Relaxed surfaces of As2Mn3O8 (P4332)

Miller indices refer to the conventional cell with roughly a = 8.5 Å. A slab's termination, or an adsorbate's site, needn't be the most stable one. Unless it was free, the lattice is the bulk crystal's, which may come from another functional.

A (110) slab (16 As, 24 Mn and 64 O atoms), relaxed in r2SCAN with the first 42 atoms held:
104
Lattice="8.4777 0 0 0 11.9979 0 0 0 26.1812" pbc="T T F"
Mn 7.407 1.495 11.326
Mn 7.609 4.657 11.468
Mn 7.24 10.36 11.459
O 1.064 1.27 11.628
O 5.282 1.746 11.624
As 4.334 3.156 11.6
O 5.33 4.567 11.585
O 1.029 10.449 11.597
As 2.021 11.865 11.604
O 1.204 4.655 11.715
As 2.217 6.019 11.736
O 1.244 7.41 11.685
O 5.12 7.626 11.68
As 4.144 9.017 11.738
O 5.163 10.376 11.719
Mn 1.238 2.879 12.943
O 7.373 0.007 13.042
Mn 5.107 0.159 12.969
O 7.449 3.016 13.032
O 3.315 3.139 12.959
O 3.037 11.879 12.965
O 3.224 6.014 13.139
O 3.148 9.004 13.149
O 7.568 5.894 13.236
Mn 5.505 6.168 13.209
Mn 0.869 8.887 13.239
O 7.274 9.134 13.237
As 6.457 3.026 14.448
As 8.368 0.019 14.456
O 0.865 1.409 14.493
O 5.484 1.634 14.498
O 5.441 4.387 14.46
O 0.91 10.657 14.473
O 1.105 4.464 14.586
As 0.11 5.878 14.596
O 1.063 7.284 14.563
O 5.318 7.742 14.568
As 6.261 9.157 14.601
O 5.253 10.56 14.594
Mn 3.371 4.391 14.738
Mn 2.973 10.63 14.748
Mn 3.207 7.505 14.874
O 7.471 11.876 7.272
O 7.476 3.551 7.383
O 3.86 11.968 7.59
Mn 5.644 0.018 7.79
O 2.654 3.215 7.752
Mn 0.804 3.229 7.889
O 5.42 1.907 8.247
O 1.01 1.351 8.35
As 6.67 8.95 8.284
As 8.41 6.357 8.448
O 1.181 4.961 8.525
O 5.516 10.317 8.54
As 0.109 11.899 8.537
As 6.29 3.321 8.572
O 5.509 7.763 8.62
O 1.18 10.6 8.571
Mn 3.219 1.471 8.728
O 5.141 4.577 8.654
Mn 3.361 10.421 8.78
Mn 3.032 4.562 8.935
O 1.134 7.571 8.878
O 7.515 5.982 9.908
O 7.639 9.067 9.938
O 7.245 3.112 9.981
Mn 5.394 6.357 9.974
O 7.625 11.974 9.955
Mn 1.043 8.907 10.094
O 3.362 3.033 10.223
O 2.984 11.973 10.23
O 3.209 5.897 10.326
O 3.116 9.079 10.355
O 7.495 3.1 15.824
O 7.362 11.912 15.851
O 7.621 5.988 15.97
O 7.223 9.044 15.987
Mn 1.089 2.901 16.071
Mn 5.134 0.37 16.177
O 2.966 3.076 16.246
O 2.985 5.982 16.242
O 3.341 9.109 16.221
O 3.056 11.981 16.295
O 0.98 1.58 17.304
Mn 7.527 10.601 17.286
Mn 7.257 4.425 17.412
Mn 7.418 7.482 17.444
O 5.105 1.779 17.542
O 5.414 10.604 17.542
O 0.954 4.607 17.627
As 4.286 9.331 17.635
O 5.106 4.331 17.664
As 2.029 5.9 17.664
O 0.927 10.97 17.711
As 2.173 0.365 17.763
As 3.946 2.96 17.9
O 1.13 7.348 17.852
O 5.172 7.931 17.964
Mn 1.284 9.226 18.287
Mn 4.972 6.039 18.395
O 7.925 9.182 18.443
O 6.765 6.011 18.572
O 3.08 9.551 18.81
O 3.15 5.879 18.924

A (110) slab (16 As, 24 Mn and 64 O atoms, net moment 2 μB), relaxed in r2SCAN with the first 42 atoms held:
104
Lattice="8.4777 0 0 0 11.9979 0 0 0 26.2682" pbc="T T F"
Mn 7.407 1.495 11.316
Mn 7.24 10.36 11.45
Mn 7.609 4.657 11.459
O 1.064 1.27 11.618
O 5.282 1.746 11.614
As 4.334 3.156 11.59
O 5.33 4.567 11.575
O 1.029 10.449 11.587
As 2.021 11.865 11.594
O 1.204 4.655 11.705
As 2.217 6.019 11.726
O 1.244 7.41 11.675
O 5.12 7.626 11.671
As 4.144 9.017 11.728
O 5.163 10.376 11.71
Mn 1.238 2.879 12.934
O 3.315 3.139 12.949
O 7.373 0.007 13.033
Mn 5.107 0.159 12.959
O 7.449 3.016 13.023
O 3.037 11.879 12.955
O 3.224 6.014 13.129
O 3.148 9.004 13.139
O 7.568 5.894 13.226
Mn 5.505 6.168 13.199
Mn 0.869 8.887 13.229
O 7.274 9.134 13.227
As 8.368 0.019 14.447
As 6.457 3.026 14.438
O 0.865 1.409 14.483
O 5.484 1.634 14.489
O 5.441 4.387 14.45
O 0.91 10.657 14.464
O 1.105 4.464 14.576
As 0.11 5.878 14.586
O 1.063 7.284 14.553
O 5.318 7.742 14.558
As 6.261 9.157 14.591
O 5.253 10.56 14.584
Mn 3.371 4.391 14.729
Mn 2.973 10.63 14.739
Mn 3.207 7.505 14.865
O 7.735 11.713 7.083
O 7.425 3.279 7.38
O 2.681 3.189 7.726
Mn 0.823 3.094 7.831
Mn 6.026 0.096 8.077
O 1.249 1.212 8.222
As 6.431 8.955 8.237
O 5.27 1.882 8.35
As 8.285 6.204 8.334
O 5.204 10.368 8.311
As 0.282 11.797 8.395
O 1.087 4.793 8.541
As 6.233 3.296 8.585
O 5.113 4.572 8.608
O 0.979 7.391 8.629
O 5.28 7.758 8.609
O 1.318 10.479 8.565
Mn 3.295 1.526 8.865
Mn 2.976 4.58 8.892
Mn 3.339 10.34 8.888
O 7.647 0.066 9.709
O 7.337 9.209 9.804
O 7.428 5.96 9.882
O 7.181 3.091 9.991
Mn 5.364 6.375 9.975
Mn 0.901 8.756 10.003
O 3.327 3.061 10.235
O 3.008 11.981 10.196
O 3.182 5.897 10.291
O 3.125 9.039 10.383
O 7.458 3.17 15.839
O 7.366 11.916 15.827
O 7.61 6.01 15.958
O 7.239 9.047 15.96
Mn 5.22 0.222 16.128
Mn 1.175 2.785 16.121
O 2.986 5.931 16.197
O 3.368 9.066 16.233
O 3.223 3.054 16.299
O 3.175 11.964 16.275
Mn 7.275 4.478 17.283
O 1.009 1.362 17.44
O 5.366 1.637 17.359
Mn 7.467 7.528 17.422
Mn 7.563 10.594 17.377
O 0.903 4.514 17.545
O 5.394 4.212 17.595
As 2.059 5.763 17.627
O 5.421 10.481 17.565
As 2.195 0.211 17.711
As 4.333 9.193 17.65
O 1.142 10.797 17.747
As 4.156 2.754 17.819
O 1.177 7.183 17.927
O 5.255 7.763 17.863
Mn 5.072 5.89 18.322
Mn 1.374 9.055 18.41
O 6.915 5.855 18.476
O 8.046 9.072 18.531
O 3.257 5.597 18.809
O 3.192 9.208 18.893
O 3.145 0.419 19.008

A (110) slab (16 As, 24 Mn and 64 O atoms, net moment 0.1 μB), relaxed in r2SCAN with the first 42 atoms held:
104
Lattice="8.4777 0 0 0 11.9979 0 0 0 26.2682" pbc="T T F"
Mn 7.407 1.495 11.316
Mn 7.24 10.36 11.45
Mn 7.609 4.657 11.459
O 1.064 1.27 11.618
O 5.282 1.746 11.614
As 4.334 3.156 11.59
O 5.33 4.567 11.575
O 1.029 10.449 11.587
As 2.021 11.865 11.594
O 1.204 4.655 11.705
As 2.217 6.019 11.726
O 1.244 7.41 11.675
O 5.12 7.626 11.671
As 4.144 9.017 11.728
O 5.163 10.376 11.71
Mn 1.238 2.879 12.934
O 3.315 3.139 12.949
O 7.373 0.007 13.033
Mn 5.107 0.159 12.959
O 7.449 3.016 13.023
O 3.037 11.879 12.955
O 3.224 6.014 13.129
O 3.148 9.004 13.139
O 7.568 5.894 13.226
Mn 5.505 6.168 13.199
Mn 0.869 8.887 13.229
O 7.274 9.134 13.227
As 8.368 0.019 14.447
As 6.457 3.026 14.438
O 0.865 1.409 14.483
O 5.484 1.634 14.489
O 5.441 4.387 14.45
O 0.91 10.657 14.464
O 1.105 4.464 14.576
As 0.11 5.878 14.586
O 1.063 7.284 14.553
O 5.318 7.742 14.558
As 6.261 9.157 14.591
O 5.253 10.56 14.584
Mn 3.371 4.391 14.729
Mn 2.973 10.63 14.739
Mn 3.207 7.505 14.865
O 7.564 11.486 7.19
O 7.333 3.027 7.32
O 2.518 3.046 7.648
Mn 0.718 2.974 7.795
O 1.107 1.087 8.229
Mn 5.89 11.92 8.226
As 8.13 6.087 8.291
O 5.217 1.744 8.439
As 6.344 8.757 8.355
O 5.12 10.134 8.388
As 0.167 11.682 8.442
O 0.805 4.697 8.501
As 6.202 3.159 8.567
O 5.16 4.476 8.552
O 0.85 7.233 8.644
O 1.233 10.38 8.609
Mn 2.941 4.622 8.783
O 5.197 7.5 8.838
Mn 3.189 1.559 8.851
Mn 3.24 10.332 8.904
O 7.279 9.115 9.829
O 7.564 11.955 9.794
O 7.178 3.052 9.975
O 7.186 5.956 9.951
Mn 0.881 8.655 9.981
Mn 5.29 6.186 10.08
O 3.331 3.08 10.245
O 2.988 11.977 10.183
O 3.235 5.947 10.338
O 3.111 9.029 10.395
O 7.462 3.176 15.838
O 7.368 11.92 15.825
O 7.607 6.015 15.955
O 7.235 9.05 15.964
Mn 5.213 0.236 16.134
Mn 1.168 2.801 16.111
O 2.982 5.933 16.198
O 3.359 9.069 16.237
O 3.193 3.05 16.313
O 3.149 11.969 16.267
Mn 7.267 4.486 17.286
O 0.98 1.383 17.405
O 5.359 1.661 17.366
Mn 7.467 7.536 17.418
Mn 7.549 10.606 17.38
O 0.896 4.526 17.546
O 5.384 4.234 17.577
As 2.054 5.774 17.628
O 5.407 10.498 17.565
As 2.177 0.239 17.694
As 4.325 9.205 17.651
As 4.145 2.763 17.838
O 1.132 10.83 17.792
O 1.175 7.198 17.92
O 5.251 7.78 17.868
Mn 5.066 5.904 18.318
Mn 1.367 9.071 18.413
O 6.91 5.868 18.475
O 8.042 9.074 18.532
O 3.251 5.613 18.813
O 3.187 9.233 18.895
O 3.132 0.518 18.977

A (100) slab (16 As, 24 Mn and 64 O atoms), relaxed in r2SCAN with the first 56 atoms held:
104
Lattice="8.4777 0 0 0 8.4777 0 0 0 31.2945" pbc="T T F"
O 5.33 1.105 11.385
O 1.195 1.244 11.42
Mn 5.489 3.371 11.441
O 3.364 7.568 11.442
O 3.211 3.224 11.459
O 7.562 3.195 11.613
O 1.04 5.12 11.569
Mn 3.151 5.505 11.618
As 4.337 0.11 12.392
As 0.097 4.144 12.594
Mn 7.429 7.24 13.347
O 3.321 1.063 13.363
O 5.294 7.613 13.402
O 7.463 1.029 13.507
O 7.602 5.163 13.542
Mn 1.251 0.869 13.563
O 5.449 2.994 13.565
O 1.105 3.148 13.582
Mn 3.385 3.207 13.74
O 3.001 5.318 13.691
O 1.076 7.274 13.736
As 6.468 2.021 14.515
As 2.025 6.261 14.716
O 5.493 1.064 15.525
O 7.421 3.037 15.486
Mn 5.121 7.407 15.47
O 7.387 7.373 15.63
O 0.874 0.91 15.687
Mn 7.227 5.107 15.685
O 1.028 5.253 15.704
O 3.044 7.234 15.665
O 3.199 3.357 15.814
Mn 1.088 2.973 15.863
O 5.154 5.282 15.858
As 8.379 8.368 16.637
As 4.141 4.334 16.839
O 7.423 0.865 17.647
Mn 5.288 1.238 17.592
O 0.917 7.415 17.608
O 5.115 3.315 17.787
O 3.134 5.33 17.826
O 7.268 5.484 17.81
O 5.253 7.449 17.752
Mn 2.988 7.609 17.808
O 1.238 3.159 17.936
O 3.163 1.204 17.981
Mn 0.854 5.271 17.985
As 6.248 6.457 18.76
As 2.214 2.217 18.961
Mn 7.596 1.071 19.715
O 5.295 5.441 19.731
O 7.223 7.414 19.769
O 5.33 1.105 19.875
O 1.195 1.244 19.91
Mn 5.489 3.371 19.93
O 3.364 7.568 19.932
O 0.799 1.089 7.109
O 7.527 7.397 7.054
O 3.103 3.429 7.226
O 5.195 5.186 7.271
Mn 1.2 2.977 7.415
O 0.285 4.614 7.437
Mn 7.118 5.492 7.378
As 8.447 8.42 8.014
As 4.124 4.309 8.224
O 1.063 7.45 8.924
O 7.397 0.844 9.066
Mn 5.311 1.161 9.202
O 5.053 3.244 9.22
O 3.146 5.379 9.21
Mn 0.85 5.248 9.383
O 7.223 5.549 9.416
Mn 3.07 7.545 9.358
O 5.211 7.497 9.352
O 3.186 1.157 9.489
O 1.266 3.117 9.471
As 6.198 6.516 10.341
As 2.247 2.186 10.474
Mn 7.63 1.094 11.148
O 5.267 5.449 11.287
O 7.216 7.471 11.311
O 3.254 3.178 19.949
O 1.091 5.084 20.026
O 7.56 3.178 20.156
Mn 3.138 5.521 20.205
As 4.32 0.132 20.847
As 0.141 4.139 21.103
Mn 7.456 7.167 21.835
O 7.435 0.94 21.978
Mn 1.129 0.981 22.037
O 3.34 0.984 22.003
O 1.214 3.1 21.965
O 7.724 5.193 22.026
O 5.223 7.662 21.98
O 5.358 2.929 22.081
Mn 3.313 3.329 22.119
O 2.943 5.345 22.243
O 0.997 7.466 22.41
As 6.552 2.081 23.024
As 1.812 6.193 23.389
Mn 4.383 8.285 23.615
O 7.6 2.942 23.899
O 5.603 1.065 24.056
O 3.047 7.243 24.122

A (210) slab (24 As, 36 Mn and 96 O atoms, net moment 0.2 μB), relaxed in r2SCAN with the first 60 atoms held:
156
Lattice="8.4777 0 0 0 18.9622 0 0 0 25.6535" pbc="T T F"
Mn 7.24 14.605 10.813
O 7.234 0.601 10.922
O 0.865 5.154 10.859
O 5.484 5.365 10.936
O 3.224 9.95 11.032
O 1.029 14.646 10.972
O 3.357 0.529 11.125
O 7.568 9.805 11.086
Mn 5.505 10.075 11.147
O 5.163 14.537 11.065
As 6.457 6.702 11.329
As 2.021 15.986 11.427
O 7.415 3.372 11.708
Mn 7.407 17.619 11.678
O 5.441 7.989 11.77
O 1.105 8.022 11.915
O 1.064 17.31 11.894
Mn 5.271 3.598 12.016
Mn 3.371 7.905 12.036
Mn 0.869 12.644 12.036
O 3.148 12.784 11.987
O 5.282 17.762 12.04
O 3.159 3.233 12.145
O 7.274 12.879 12.112
As 0.11 9.361 12.371
As 4.334 0.145 12.463
O 7.414 6.282 12.668
O 3.037 15.569 12.722
Mn 7.609 1.611 12.813
Mn 1.071 5.924 12.786
O 1.063 10.704 12.784
O 7.373 15.664 12.836
Mn 5.107 15.832 12.814
O 5.33 1.488 12.896
O 5.318 11.137 12.934
O 1.204 1.531 13.047
O 3.195 6.129 13.118
Mn 3.207 10.816 13.15
As 6.261 12.469 13.414
As 2.217 2.819 13.498
O 7.613 8.957 13.702
Mn 1.238 18.42 13.65
O 3.315 18.662 13.747
O 0.91 13.933 13.767
O 7.449 18.522 13.778
O 1.244 4.154 13.89
O 2.994 8.892 13.917
O 5.253 13.802 13.851
O 5.12 4.36 13.954
Mn 2.973 13.82 14.019
As 8.368 15.228 14.181
As 4.144 5.662 14.449
Mn 7.24 7.024 14.609
O 7.234 11.983 14.718
O 0.865 16.535 14.655
O 5.484 16.747 14.731
O 3.224 2.37 14.828
O 1.029 7.065 14.768
O 7.568 2.225 14.882
O 5.163 6.956 14.861
O 3.888 8.164 6.951
O 3.702 4.675 7.127
O 7.483 17.047 7.278
O 1.235 3.131 7.4
As 6.564 13.841 7.413
O 5.372 12.585 7.485
O 3.869 17.16 7.727
As 2.28 4.352 7.907
O 5.376 15.212 7.921
Mn 5.688 17.088 7.888
O 1.228 5.748 8.092
O 7.468 1.421 8.249
Mn 7.679 5.995 8.2
O 5.712 6.394 8.181
O 7.169 10.699 8.243
O 1.277 15.6 8.158
As 4.541 7.674 8.337
Mn 5.321 10.915 8.276
Mn 0.902 1.438 8.364
O 3.328 10.717 8.368
Mn 3.426 15.467 8.413
As 0.184 16.884 8.481
O 1.072 18.334 8.633
O 2.71 1.334 8.767
Mn 5.069 4.477 8.894
O 7.502 13.748 8.933
O 5.538 9.03 9.032
O 5.454 18.726 8.956
O 7.367 4.247 9.115
Mn 1.043 13.581 9.05
O 1.147 9.124 9.217
Mn 7.565 9.204 9.151
Mn 3.228 18.424 9.22
O 3.18 13.761 9.342
As 6.4 1.086 9.509
O 3.028 4.02 9.474
As 2.281 10.386 9.629
Mn 1.47 7.034 9.741
O 3.507 7.258 9.654
O 5.33 2.38 9.858
O 7.683 16.57 9.865
O 7.523 7.214 10.015
O 1.316 11.743 9.999
O 0.859 2.485 10.147
O 5.111 11.913 10.199
O 2.998 16.529 10.156
Mn 2.974 2.307 10.345
As 8.372 3.844 10.425
As 4.161 13.221 10.663
Mn 5.541 2.574 14.9
O 3.455 11.886 14.899
As 2.008 8.443 15.211
As 6.484 18.053 15.151
Mn 7.447 10.008 15.543
O 5.494 0.435 15.605
O 1.117 9.818 15.567
O 7.452 14.703 15.551
Mn 3.341 0.402 15.835
O 1.098 0.546 15.791
O 3.138 5.177 15.764
O 3.104 14.497 15.911
Mn 0.728 5.203 16.048
O 7.163 5.367 16.027
Mn 5.161 15.014 16.027
O 5.31 10.163 16.097
As 0.088 1.851 16.231
As 4.36 11.559 16.318
O 3.109 8.071 16.458
Mn 7.634 12.935 16.457
O 7.388 17.651 16.489
O 1.073 3.202 16.627
Mn 5.216 8.174 16.596
O 7.348 8.204 16.604
Mn 0.862 17.235 16.61
O 5.442 12.852 16.69
O 2.869 17.715 16.711
Mn 3.141 3.222 16.799
O 5.279 3.572 16.844
O 7.882 11.239 17.121
O 1.018 13.05 17.055
O 3.763 1.432 17.405
As 6.181 4.989 17.405
Mn 1.242 11.036 17.358
O 3.191 11.242 17.51
As 2.475 14.096 17.503
Mn 5.672 1.496 17.646
O 7.612 1.508 17.561
O 4.988 6.26 17.621
Mn 2.972 6.381 17.556
O 1.044 6.601 17.585
O 4.66 15.943 17.748
O 1.776 15.749 17.863
As 8.395 7.955 18.153
O 0.985 9.335 18.189
As 3.358 16.909 18.232
O 7.009 4.658 18.752
